Relaxed structures: GaAs0.875P0.125/AlAs0.8125Sb0.1875 on GaAs(001)

Each layer is strained to the substrate's lattice, and an alloy is one quasirandom cell.

A superlattice of the two layers (Al24As41Ga24P3Sb4), relaxed in r2SCAN:
96
Lattice="7.9917 0 0 0 7.9917 0 0 0 34.3752" pbc="T T T"
Ga 7.988 0.008 0.652
Ga 3.998 0.092 0.697
Ga 4.046 3.914 0.741
Ga 7.945 3.987 0.694
As 1.986 0.023 2.086
As 6.005 0.02 2.089
As 1.987 3.975 2.086
P 6.007 3.972 2.092
Ga 5.991 5.947 3.439
Ga 1.975 2.001 3.522
Ga 6.019 2.041 3.486
Ga 2.003 5.992 3.475
As 4.005 2.004 4.889
As 7.985 2.005 4.945
As 4.004 5.987 4.878
As 7.985 5.987 4.876
Ga 0.001 4.018 6.332
Ga 3.996 3.997 6.304
Ga 4.003 7.99 6.296
Ga 7.985 7.969 6.321
As 2.01 4.009 7.73
As 5.983 4.009 7.73
As 2.009 7.978 7.73
As 5.984 7.978 7.729
Ga 2.001 2.004 9.129
Ga 5.991 1.997 9.12
Ga 2.048 5.986 9.172
Ga 5.946 5.994 9.164
As 4.003 2.004 10.539
As 7.985 2.006 10.539
P 4.004 5.986 10.537
As 7.986 5.986 10.537
Ga 4.04 4.044 11.925
Ga 3.999 7.941 11.891
Ga 7.99 7.988 11.934
Ga 7.946 4 11.969
As 2.01 4.009 13.32
P 5.981 4.009 13.318
As 2.011 7.978 13.324
As 5.981 7.977 13.323
Ga 2.022 2.001 14.715
Ga 5.971 2.044 14.672
Ga 5.994 5.946 14.712
Ga 1.997 5.99 14.752
As 4.008 2.007 16.146
As 7.981 2.006 16.082
As 4.006 5.984 16.158
As 7.98 5.984 16.159
Al 7.979 0.032 17.525
Al 7.991 3.961 17.543
Al 4.008 0.002 17.558
Al 3.997 3.993 17.577
As 1.984 0.028 18.955
As 6.008 0.028 18.978
As 1.984 3.967 18.978
As 6.008 3.967 18.981
Al 1.909 5.999 20.34
Al 6.083 5.994 20.349
Al 2.004 1.992 20.442
Al 5.988 1.997 20.451
As 0.002 1.996 21.855
As 3.994 1.996 21.904
As 0.003 5.995 21.852
Sb 3.994 5.995 21.892
Al 0 0.003 23.277
Al 0.001 3.992 23.275
Al 3.995 0.092 23.435
Al 3.995 3.903 23.433
As 1.94 0.014 24.777
As 6.052 0.014 24.777
As 1.94 3.982 24.777
As 6.052 3.982 24.777
Al 1.882 1.998 26.21
Al 6.109 1.997 26.212
Al 1.896 5.994 26.193
Al 6.095 5.995 26.195
As 0.001 1.996 27.74
Sb 3.994 1.996 27.739
As 0.001 5.996 27.739
Sb 3.994 5.997 27.739
Al 0.005 0.015 29.175
Al 0 3.981 29.166
Al 3.989 0 29.395
Al 3.995 3.997 29.386
As 1.929 0.022 30.719
As 6.06 0.023 30.695
As 1.929 3.975 30.695
As 6.061 3.976 30.692
Al 1.866 5.982 32.091
Al 6.12 5.995 32.071
Al 1.967 2.012 32.178
Al 6.024 2 32.16
As 4.005 2.015 33.571
As 7.982 2.009 33.619
Sb 4.002 5.986 33.571
As 7.98 5.983 33.631
